Relaxed structures from a DFT study of interstitial H near the interface of amorphous HfO2 on amorphous In3GaZn2O8

They can include metastable forms and reference structures, such as a clean host or a free molecule. Learned potentials proposed many of the starting structures, and made any amorphous part.

A periodic cell (Ga10HHf40In30O160Zn20, net moment 1 μB), relaxed in r2SCAN:
261
Lattice="11 0 0 0 11 0 0 0 26.6804" pbc="T T T"
O 5.252 3.375 0.044
O 4.311 5.808 0.324
In 1.732 9.273 0.284
O 5.216 10.888 0.387
Zn 6.074 1.629 0.664
O 3.497 8.301 0.712
Ga 0.808 4.098 0.754
O 10.476 5.401 0.904
In 9.649 1.812 0.966
O 0.372 7.814 1.138
O 6.959 5.251 1.464
Zn 6.879 7.339 1.464
O 7.408 9.683 1.519
O 8.826 7.327 1.573
In 9.638 9.367 1.792
In 1.984 1.012 1.931
O 0.581 2.605 1.89
O 0.739 10.265 1.907
O 1.906 5.082 1.987
In 4.897 9.535 1.973
Zn 5.613 3.938 2.115
In 3.641 6.535 2.127
In 8.841 5.253 2.353
Ga 0.714 6.484 2.423
O 9.281 0.383 2.47
O 6.451 2.163 2.498
O 3.562 2.253 2.484
Zn 7.313 0.26 2.687
O 9.156 3.195 2.755
O 5.377 7.622 2.766
O 3.176 10.45 2.889
O 2.1 7.388 3.282
Zn 2.983 3.833 3.353
O 4.6 5.01 3.392
O 10.491 5.919 3.663
In 1.578 9.316 3.697
O 5.734 10.641 3.665
Zn 4.302 0.976 3.764
Zn 7.718 2.534 3.935
O 10.272 9.087 3.885
In 10.981 3.394 3.991
O 0.672 1.316 4.287
O 7.902 5.615 4.264
In 9.968 0.125 4.528
In 5.778 6.494 4.616
In 9.245 7.375 4.684
O 1.816 3.964 4.847
O 7.993 0.661 4.875
O 7.272 8.051 4.888
In 6.611 9.864 5.418
O 3.501 1.309 5.466
O 7.041 3.089 5.665
O 9.773 3.658 5.653
O 3.841 6.889 5.667
O 1.865 9.289 5.755
Ga 8.077 4.651 5.878
In 1.545 1.222 6.228
In 2.599 5.275 6.259
O 6.293 5.482 6.37
O 4.748 9.676 6.437
O 10.673 0.047 6.525
Ga 3.354 8.439 6.53
O 9.901 7.95 6.562
Ga 4.243 0.408 6.891
In 7.635 1.428 6.907
Zn 5.484 3.576 6.885
Zn 0.336 9.18 6.975
O 7.512 10.362 7.222
O 5.574 1.554 7.403
O 3.805 4.212 7.521
O 8.802 5.328 7.465
O 0.992 5.545 7.491
In 10.562 3.986 7.674
O 2.721 0.33 7.901
O 0.84 2.277 7.931
Ga 9.134 7.071 7.945
O 9.056 2.317 8.079
Zn 6.36 6.065 8.172
O 2.829 8.084 8.269
In 10.306 0.576 8.562
O 7.52 7.574 8.744
O 6.327 4.073 8.805
O 0.497 9.761 8.862
Zn 1.453 6.729 8.987
In 7.026 9.702 9.115
O 10.398 7.025 9.293
Zn 5.413 1.311 9.412
Zn 2.132 1.943 9.351
In 2.639 9.809 9.504
In 4.311 4.46 9.57
O 4.96 10.379 9.603
O 7.276 1.174 9.728
O 9.057 10.026 9.745
In 8.005 3.339 9.755
O 10.031 4.237 9.8
O 5.269 6.43 9.821
O 3.988 2.439 9.89
O 2.645 5.649 10.237
Ga 10.511 8.797 10.259
O 10.431 1.206 10.515
O 2.312 0.456 10.738
O 1.331 8.011 10.71
Ga 9.789 5.905 10.781
In 7.004 7.069 11
In 3.752 7.207 11.09
O 1.653 2.966 11.192
O 7.993 5.258 11.166
O 6.642 9.099 11.181
In 8.54 0.559 11.267
O 9.156 7.658 11.34
In 10.604 3.036 11.588
O 3.534 9.16 11.606
Ga 5.142 10.132 11.573
Zn 0.764 0.386 11.842
O 8.491 2.69 11.773
In 3.558 1.922 11.931
O 4.059 4.08 12.086
In 2.03 4.796 12.11
O 10.805 9.695 12.078
O 5.43 0.895 12.242
O 10.865 5.242 12.177
O 5.385 6.775 12.536
In 1.351 8.356 12.786
Zn 8.051 4.218 12.901
O 10.814 1.508 13.149
In 9.132 8.793 13.106
O 8.08 10.699 13.063
O 2.577 6.595 13.199
Ga 4.984 5.112 13.256
O 2.607 0.995 13.569
O 5.208 9.856 13.677
O 6.399 4.111 13.802
O 10.716 7.513 13.878
O 1.228 3.933 13.959
Zn 5.869 8.049 13.988
O 7.72 7.698 14.072
Hf 6.358 0.429 14.218
Zn 3.382 10.37 14.332
O 9.202 4.603 14.41
Hf 10.98 5.6 14.378
Zn 9.772 0.718 14.672
Hf 1.178 2.035 14.682
O 2.24 8.778 14.68
O 4.312 5.304 14.993
O 5.202 1.944 15.095
Hf 3.14 6.997 15.344
O 8.071 0.472 15.405
O 0.474 10.945 15.378
Zn 8.289 6.721 15.572
O 10.431 2.431 15.66
O 4.898 7.983 15.68
Hf 5.811 3.914 15.771
O 1.494 5.919 15.839
O 2.461 2.379 16.218
O 5.849 10.768 16.172
O 10.005 5.969 16.254
O 3.114 10.725 16.286
O 7.477 2.833 16.386
Hf 9.26 3.873 16.422
O 6.932 5.477 16.383
Hf 1.363 9.746 16.663
Hf 4.334 1.213 16.838
O 7.645 7.967 17.045
Hf 5.816 8.953 17.203
Hf 7.789 0.946 17.325
O 4.633 3.436 17.345
O 2.509 7.839 17.293
O 10.805 8.306 17.373
O 0.151 4.13 17.582
Hf 0.655 6.437 17.657
O 9.482 10.704 17.658
Hf 2.036 3.335 17.897
O 9.254 2.104 18.229
O 8.635 4.671 18.205
O 5.932 1.293 18.297
Hf 7.079 6.036 18.347
Hf 9.045 8.828 18.33
O 5.31 7.404 18.434
O 4.495 9.921 18.528
O 7.23 10.052 18.53
O 1.295 10.685 18.47
O 3.36 1.891 18.669
O 2.199 5.197 18.722
O 0.9 2.158 19.112
Hf 10.493 0.583 19.216
O 5.987 4.825 19.349
Hf 5.227 3.012 19.426
Hf 10.066 3.698 19.415
Hf 3.601 8.167 19.354
O 10.693 5.886 19.5
O 8.356 7.205 19.48
O 1.488 7.732 19.74
O 10.016 9.497 19.998
Hf 5.917 10.732 20.045
Hf 2.502 0.688 20.086
O 6.843 2.435 20.444
Hf 1.538 5.789 20.638
O 4.518 1.067 20.721
O 9.823 1.958 20.683
O 8.725 4.527 20.711
O 3.628 6.609 20.665
O 2.722 9.722 20.731
O 5.1 9.074 20.915
O 0.636 0.201 21.003
O 0.484 4.005 21.039
O 4.284 3.713 21.136
Hf 9.309 6.367 21.131
Hf 0.709 9.088 21.187
O 7.34 10.682 21.412
O 2.289 1.949 21.709
Hf 7.493 3.489 21.93
O 0.117 6.984 21.886
Hf 0.298 2.158 22.075
O 8.023 7.624 22.069
Hf 4.406 5.515 22.216
O 6.42 5.204 22.363
O 2.268 5.628 22.537
Hf 4.129 2.179 22.64
Hf 3.911 9.148 22.579
Hf 8.226 9.527 22.669
O 1.974 8.56 22.817
O 10.245 9.392 22.796
O 4.146 0.063 23.098
O 6.193 2.325 23.147
O 8.877 5.397 23.068
O 8.921 2.622 23.201
O 4.825 7.382 23.259
O 0.627 0.678 23.731
O 4.082 4.073 23.65
O 0.434 3.255 23.813
Hf 7.263 6.584 23.776
Hf 1.348 6.867 23.815
O 8.67 10.916 24.242
O 7.337 8.616 24.278
Hf 9.712 4.204 24.524
Hf 7.524 1.668 24.55
O 3.246 1.887 24.585
Hf 10.539 10.243 24.693
O 6.188 0.062 24.779
O 3.769 9.211 24.833
O 10.929 5.913 24.9
O 5.755 5.81 24.992
O 2.823 6.287 25.032
Hf 4.164 0.134 25.223
Hf 1.179 1.911 25.267
O 0.603 8.496 25.252
O 7.98 3.501 25.382
O 8.403 6.213 25.498
H 5.702 2.311 25.628
Hf 3.819 4.388 25.609
Hf 4.5 7.412 25.593
Hf 7.258 9.855 26.094
O 10.855 0.571 26.206
O 10.56 3.124 26.189
O 9.29 9.155 26.235
O 2.128 3.569 26.253
Zn 6.894 4.832 26.279
Hf 10.024 7.104 26.36
O 2.427 0.312 26.483
O 7.876 1.025 26.599
O 6.097 8.223 26.553

A periodic cell (Ga10HHf40In30O160Zn20, charge +1), relaxed in r2SCAN:
261
Lattice="11 0 0 0 11 0 0 0 26.6804" pbc="T T T"
O 4.366 5.691 0.339
In 1.738 9.245 0.3
O 5.194 10.885 0.409
Zn 6.039 1.631 0.701
O 3.501 8.244 0.697
Ga 0.804 4.086 0.752
O 10.469 5.391 0.886
In 9.655 1.819 0.98
O 0.36 7.81 1.149
O 6.975 5.206 1.45
Zn 6.894 7.364 1.476
O 7.42 9.69 1.498
O 8.823 7.321 1.573
In 9.646 9.369 1.789
In 1.986 1 1.923
O 0.592 2.597 1.894
O 0.743 10.257 1.906
O 1.913 5.082 1.965
In 4.886 9.522 1.981
In 3.66 6.498 2.111
O 3.594 2.234 2.441
Zn 5.814 4.004 2.436
In 8.868 5.258 2.358
Ga 0.732 6.485 2.432
O 9.283 0.383 2.48
O 6.485 2.211 2.488
Zn 7.327 0.248 2.692
O 9.175 3.197 2.755
O 5.383 7.608 2.755
O 3.172 10.435 2.889
Zn 2.995 3.802 3.322
O 2.129 7.389 3.263
O 4.593 5.025 3.463
O 5.742 10.656 3.649
O 10.499 5.932 3.664
In 1.574 9.305 3.706
Zn 4.278 0.958 3.775
O 10.275 9.081 3.879
Zn 7.799 2.502 3.971
In 0 3.379 4.003
O 7.887 5.618 4.247
O 0.682 1.302 4.292
In 9.977 0.111 4.543
In 5.765 6.551 4.662
In 9.245 7.376 4.691
O 1.835 3.988 4.808
O 8.002 0.665 4.883
O 7.277 8.08 4.861
In 6.612 9.885 5.423
O 3.497 1.314 5.47
O 9.763 3.647 5.638
O 7.036 3.093 5.657
O 3.835 6.912 5.673
O 1.856 9.3 5.76
Ga 8.07 4.657 5.873
In 1.544 1.188 6.244
In 2.603 5.278 6.251
O 6.304 5.499 6.375
O 4.746 9.688 6.421
O 10.667 0.039 6.534
Ga 3.347 8.457 6.544
O 9.894 7.957 6.564
Ga 4.245 0.417 6.901
In 7.628 1.44 6.933
Zn 5.485 3.585 6.891
Zn 0.333 9.173 6.994
O 7.508 10.371 7.226
O 5.57 1.567 7.407
O 8.816 5.331 7.448
O 3.811 4.231 7.519
O 0.992 5.546 7.478
In 10.564 3.986 7.673
O 2.723 0.32 7.903
O 0.843 2.274 7.929
Ga 9.137 7.07 7.95
O 9.064 2.327 8.079
Zn 6.357 6.067 8.185
O 2.821 8.091 8.275
In 10.303 0.578 8.571
O 7.523 7.574 8.745
O 6.329 4.08 8.803
O 0.496 9.766 8.871
Zn 1.453 6.725 8.987
In 7.026 9.697 9.119
O 10.405 7.029 9.294
Zn 5.414 1.315 9.424
Zn 2.125 1.951 9.361
In 2.634 9.809 9.521
In 4.308 4.465 9.576
O 4.966 10.383 9.601
O 7.281 1.189 9.715
O 9.055 10.03 9.746
In 8.007 3.352 9.76
O 10.034 4.245 9.8
O 5.268 6.433 9.828
O 3.985 2.444 9.888
O 2.642 5.654 10.24
Ga 10.511 8.8 10.268
O 10.431 1.21 10.52
O 2.311 0.463 10.742
O 1.333 8.018 10.719
Ga 9.792 5.91 10.786
In 7.004 7.07 11.009
In 3.75 7.211 11.097
O 1.653 2.971 11.195
O 7.995 5.261 11.167
O 6.641 9.099 11.184
In 8.535 0.568 11.264
O 9.16 7.663 11.341
In 10.604 3.041 11.589
O 3.538 9.166 11.611
Ga 5.144 10.136 11.572
Zn 0.764 0.39 11.849
O 8.492 2.695 11.774
In 3.559 1.926 11.934
O 4.057 4.085 12.084
In 2.028 4.801 12.114
O 10.804 9.699 12.087
O 5.432 0.897 12.239
O 10.864 5.245 12.184
O 5.383 6.776 12.541
In 1.346 8.358 12.797
Zn 8.052 4.221 12.903
In 9.129 8.799 13.109
O 8.071 10.703 13.054
O 10.817 1.517 13.154
O 2.578 6.601 13.209
Ga 4.987 5.111 13.256
O 2.607 1 13.573
O 5.207 9.862 13.69
O 6.398 4.103 13.797
O 10.712 7.515 13.888
O 1.232 3.942 13.967
Zn 5.867 8.052 13.989
O 7.718 7.701 14.073
Hf 6.361 0.43 14.216
Zn 3.38 10.374 14.336
O 9.194 4.612 14.416
Hf 10.976 5.601 14.384
Zn 9.775 0.73 14.671
Hf 1.182 2.044 14.685
O 2.235 8.779 14.697
O 4.315 5.3 14.996
O 5.196 1.937 15.096
Hf 3.143 6.988 15.344
O 8.079 0.455 15.399
O 0.478 10.955 15.385
Zn 8.286 6.713 15.565
O 10.431 2.44 15.663
O 4.896 7.984 15.681
Hf 5.812 3.904 15.764
O 1.492 5.925 15.849
O 2.464 2.381 16.227
O 5.865 10.779 16.195
O 10 5.964 16.267
O 3.119 10.727 16.295
O 7.476 2.816 16.381
Hf 9.25 3.87 16.425
O 6.941 5.46 16.384
Hf 1.363 9.745 16.651
Hf 4.34 1.214 16.846
O 7.64 7.954 17.049
Hf 5.816 8.948 17.204
Hf 7.785 0.927 17.317
O 2.521 7.833 17.315
O 4.652 3.424 17.351
O 10.808 8.3 17.374
O 0.141 4.123 17.596
Hf 0.644 6.428 17.66
O 9.48 10.688 17.655
Hf 2.025 3.326 17.905
O 9.246 2.087 18.234
O 8.622 4.653 18.22
O 5.946 1.292 18.327
Hf 7.069 6.027 18.346
Hf 9.044 8.813 18.327
O 5.302 7.395 18.429
O 4.492 9.913 18.538
O 7.23 10.037 18.538
O 1.297 10.669 18.474
O 3.362 1.892 18.678
O 2.19 5.19 18.73
O 0.897 2.14 19.115
Hf 10.489 0.567 19.213
Hf 3.577 8.152 19.317
Hf 5.226 3.01 19.431
Hf 10.052 3.678 19.418
O 5.98 4.825 19.366
O 10.679 5.874 19.514
O 8.348 7.191 19.484
O 1.464 7.718 19.744
O 10.004 9.483 20.007
Hf 5.922 10.721 20.047
Hf 2.501 0.665 20.071
O 6.802 2.448 20.534
Hf 1.524 5.776 20.637
O 4.513 1.051 20.728
O 9.821 1.935 20.681
O 8.723 4.507 20.732
O 3.612 6.612 20.66
O 2.73 9.697 20.724
O 5.13 9.065 20.927
O 0.638 0.183 21
O 0.481 3.988 21.044
O 4.255 3.7 21.131
Hf 9.302 6.354 21.123
Hf 0.706 9.08 21.182
O 7.353 10.711 21.415
O 2.288 1.918 21.712
O 0.104 6.973 21.904
Hf 7.487 3.517 21.977
Hf 0.292 2.139 22.067
O 8.024 7.624 22.071
Hf 4.388 5.5 22.185
O 6.401 5.224 22.356
O 2.263 5.639 22.544
Hf 4.118 2.149 22.617
Hf 3.928 9.128 22.558
Hf 8.222 9.527 22.649
O 1.969 8.572 22.826
O 10.239 9.378 22.807
O 4.208 0.03 23.096
O 8.843 5.383 23.081
O 8.968 2.604 23.192
O 6.199 2.407 23.314
O 4.816 7.356 23.267
O 4.042 4.062 23.633
O 0.588 0.667 23.724
O 0.461 3.252 23.809
Hf 7.232 6.609 23.757
Hf 1.333 6.884 23.795
O 7.25 8.669 24.246
O 8.656 10.89 24.255
O 3.189 1.821 24.52
Hf 9.755 4.206 24.505
Hf 7.641 1.671 24.561
Hf 10.537 10.217 24.699
O 3.792 9.191 24.834
O 6.17 0.238 24.88
O 10.919 5.921 24.89
O 5.753 5.796 24.99
O 2.807 6.288 25.057
Hf 4.136 0.117 25.219
H 5.56 2.867 25.191
Hf 1.167 1.884 25.256
O 0.603 8.486 25.267
O 8.018 3.526 25.377
O 8.373 6.287 25.492
Hf 3.737 4.433 25.566
Hf 4.513 7.402 25.589
O 5.301 3.034 26.121
Hf 7.235 9.876 26.09
O 10.836 0.559 26.205
O 10.572 3.116 26.181
O 9.27 9.152 26.225
O 2.139 3.52 26.272
Zn 6.957 4.9 26.256
Hf 10.018 7.107 26.36
O 2.416 0.287 26.478
O 7.87 1.083 26.617
O 6.097 8.221 26.554

A periodic cell (Ga10HHf40In30O160Zn20, charge -1), relaxed in r2SCAN:
261
Lattice="11 0 0 0 11 0 0 0 26.6804" pbc="T T T"
O 5.185 3.5 0.212
O 4.269 5.91 0.324
In 1.748 9.3 0.251
O 5.279 10.877 0.372
Zn 6.014 1.734 0.507
O 3.506 8.351 0.731
Ga 0.819 4.087 0.763
In 9.636 1.798 0.944
O 10.507 5.403 0.936
O 0.416 7.801 1.115
O 6.963 5.288 1.499
Zn 6.893 7.347 1.487
O 7.426 9.646 1.549
O 8.856 7.324 1.573
In 9.652 9.37 1.793
In 2.001 1.013 1.903
O 0.584 2.593 1.89
O 0.746 10.264 1.898
O 1.925 5.074 2.002
In 4.905 9.556 1.962
Zn 5.58 3.95 2.124
In 3.645 6.568 2.151
O 6.491 2.17 2.415
In 8.845 5.251 2.356
Ga 0.718 6.474 2.414
O 9.274 0.39 2.459
O 3.553 2.253 2.52
Zn 7.277 0.304 2.563
O 9.164 3.198 2.766
O 5.38 7.649 2.793
O 3.178 10.457 2.9
O 2.089 7.382 3.307
Zn 2.979 3.848 3.356
O 4.596 5.032 3.423
O 5.745 10.675 3.648
O 10.498 5.925 3.671
In 1.579 9.32 3.684
Zn 4.29 0.971 3.777
Zn 7.685 2.523 3.902
O 10.278 9.097 3.889
In 10.98 3.393 3.989
O 0.661 1.322 4.3
O 7.912 5.629 4.276
In 9.956 0.138 4.514
In 5.787 6.504 4.622
In 9.251 7.382 4.678
O 7.993 0.677 4.882
O 1.81 3.962 4.858
O 7.281 8.057 4.921
In 6.62 9.889 5.386
O 3.498 1.321 5.482
O 7.037 3.096 5.647
O 9.779 3.665 5.664
O 3.844 6.899 5.679
O 1.867 9.308 5.751
Ga 8.084 4.649 5.873
In 1.54 1.216 6.228
In 2.599 5.285 6.25
O 6.293 5.481 6.374
O 4.755 9.688 6.426
O 10.661 0.047 6.525
Ga 3.356 8.455 6.524
O 9.911 7.944 6.563
Ga 4.247 0.415 6.895
In 7.637 1.438 6.891
Zn 5.483 3.584 6.871
Zn 0.334 9.187 6.965
O 7.502 10.371 7.217
O 5.578 1.565 7.405
O 3.803 4.215 7.515
O 8.795 5.325 7.473
O 0.997 5.543 7.497
In 10.563 3.987 7.674
O 2.724 0.332 7.909
O 0.834 2.272 7.936
Ga 9.132 7.07 7.94
O 9.048 2.318 8.082
Zn 6.364 6.064 8.172
O 2.829 8.091 8.264
In 10.298 0.576 8.558
O 7.52 7.576 8.745
O 6.324 4.074 8.81
O 0.494 9.763 8.86
Zn 1.455 6.734 8.983
In 7.022 9.705 9.105
Zn 2.132 1.938 9.348
O 10.393 7.024 9.292
Zn 5.414 1.317 9.409
In 2.638 9.809 9.503
In 4.308 4.461 9.56
O 4.962 10.385 9.603
O 7.273 1.177 9.742
O 9.053 10.026 9.744
In 8.003 3.335 9.755
O 10.028 4.234 9.802
O 5.268 6.432 9.822
O 3.985 2.441 9.891
O 2.645 5.647 10.233
Ga 10.506 8.797 10.252
O 10.425 1.206 10.514
O 2.31 0.454 10.74
O 1.328 8.011 10.703
Ga 9.784 5.903 10.777
In 7.002 7.072 10.998
In 3.751 7.201 11.097
O 1.648 2.962 11.188
O 7.988 5.257 11.167
O 6.645 9.104 11.178
In 8.538 0.555 11.274
O 9.151 7.656 11.339
In 10.599 3.034 11.592
O 3.535 9.159 11.594
Ga 5.143 10.133 11.572
Zn 0.759 0.384 11.839
O 8.488 2.689 11.778
In 3.555 1.921 11.931
O 4.056 4.078 12.09
In 2.026 4.791 12.104
O 10.798 9.692 12.07
O 5.427 0.896 12.247
O 10.862 5.243 12.171
O 5.386 6.776 12.54
In 1.347 8.354 12.776
Zn 8.042 4.217 12.903
O 10.805 1.498 13.148
In 9.13 8.789 13.106
O 8.083 10.697 13.074
O 2.576 6.591 13.18
Ga 4.977 5.114 13.261
O 2.605 0.993 13.567
O 5.206 9.852 13.67
O 6.394 4.119 13.811
O 1.217 3.92 13.947
O 10.715 7.511 13.87
Zn 5.865 8.047 14.001
O 7.718 7.698 14.077
Hf 6.35 0.431 14.226
Zn 3.381 10.369 14.332
O 9.204 4.588 14.405
Hf 10.976 5.595 14.37
Zn 9.767 0.705 14.681
Hf 1.17 2.025 14.682
O 2.243 8.779 14.654
O 4.304 5.31 14.995
O 5.201 1.95 15.099
Hf 3.127 7.007 15.344
O 8.059 0.491 15.413
O 0.468 10.931 15.373
Zn 8.285 6.734 15.588
O 10.428 2.421 15.662
O 4.889 7.984 15.69
Hf 5.803 3.927 15.783
O 1.489 5.903 15.82
O 2.456 2.378 16.209
O 10.002 5.974 16.239
O 5.832 10.76 16.161
O 3.107 10.72 16.285
O 7.472 2.851 16.392
Hf 9.264 3.874 16.422
O 6.915 5.496 16.388
Hf 1.36 9.742 16.678
Hf 4.322 1.216 16.836
O 7.639 7.982 17.049
O 2.465 7.838 17.247
Hf 5.805 8.96 17.216
Hf 7.784 0.966 17.335
O 4.61 3.447 17.344
O 10.79 8.31 17.376
O 0.155 4.14 17.569
Hf 0.659 6.444 17.646
O 9.473 10.72 17.663
Hf 2.039 3.345 17.889
O 9.252 2.124 18.223
O 8.645 4.693 18.191
O 5.915 1.301 18.278
Hf 9.04 8.84 18.341
Hf 7.082 6.043 18.357
O 5.315 7.413 18.453
O 4.496 9.93 18.537
O 7.222 10.07 18.536
O 1.288 10.698 18.468
O 3.348 1.893 18.66
O 2.204 5.204 18.715
O 0.892 2.175 19.103
Hf 10.49 0.599 19.219
O 5.996 4.815 19.337
Hf 5.215 3.013 19.434
Hf 10.072 3.72 19.414
Hf 3.646 8.187 19.439
O 10.705 5.905 19.489
O 8.36 7.216 19.483
O 1.531 7.749 19.753
O 10.033 9.505 19.987
Hf 2.492 0.708 20.096
Hf 5.916 10.751 20.061
O 6.852 2.406 20.399
Hf 1.555 5.798 20.641
O 4.508 1.087 20.709
O 9.812 1.982 20.682
O 8.711 4.54 20.693
O 3.655 6.596 20.693
O 2.716 9.757 20.758
O 5.074 9.08 20.921
O 0.621 0.218 21.002
O 0.477 4.022 21.034
O 4.294 3.734 21.149
Hf 9.312 6.37 21.142
Hf 0.714 9.097 21.196
O 7.327 10.641 21.429
O 2.274 1.977 21.699
Hf 7.5 3.454 21.91
O 0.129 6.989 21.872
Hf 0.283 2.174 22.087
O 8.005 7.6 22.072
Hf 4.418 5.519 22.279
O 6.433 5.167 22.385
O 2.269 5.611 22.54
Hf 3.906 9.176 22.634
Hf 4.115 2.203 22.653
Hf 8.216 9.498 22.711
O 1.98 8.559 22.824
O 10.238 9.379 22.782
O 4.157 0.1 23.091
O 6.184 2.271 23.054
O 8.913 5.389 23.061
O 8.888 2.618 23.209
O 4.85 7.41 23.271
O 0.624 0.682 23.714
O 4.112 4.068 23.698
O 0.4 3.256 23.823
Hf 7.306 6.526 23.812
Hf 1.347 6.853 23.826
O 8.705 10.913 24.231
O 7.505 8.498 24.355
Hf 7.431 1.592 24.529
O 3.188 1.879 24.553
Hf 9.649 4.184 24.567
O 6.251 10.804 24.648
Hf 10.554 10.248 24.684
O 3.782 9.255 24.843
O 10.941 5.896 24.915
O 5.765 5.817 25.014
O 2.84 6.319 25.009
Hf 4.256 0.209 25.221
O 0.613 8.491 25.235
Hf 1.19 1.922 25.253
H 5.629 1.83 25.401
O 7.897 3.436 25.377
O 8.454 6.067 25.527
Hf 4.506 7.451 25.595
Hf 3.859 4.41 25.68
Hf 7.293 9.817 26.107
O 10.886 0.566 26.201
O 10.535 3.131 26.206
O 2.127 3.583 26.247
Zn 6.846 4.768 26.328
O 9.334 9.15 26.262
Hf 10.046 7.092 26.367
O 2.472 0.334 26.492
O 7.867 0.968 26.574
O 6.113 8.208 26.568
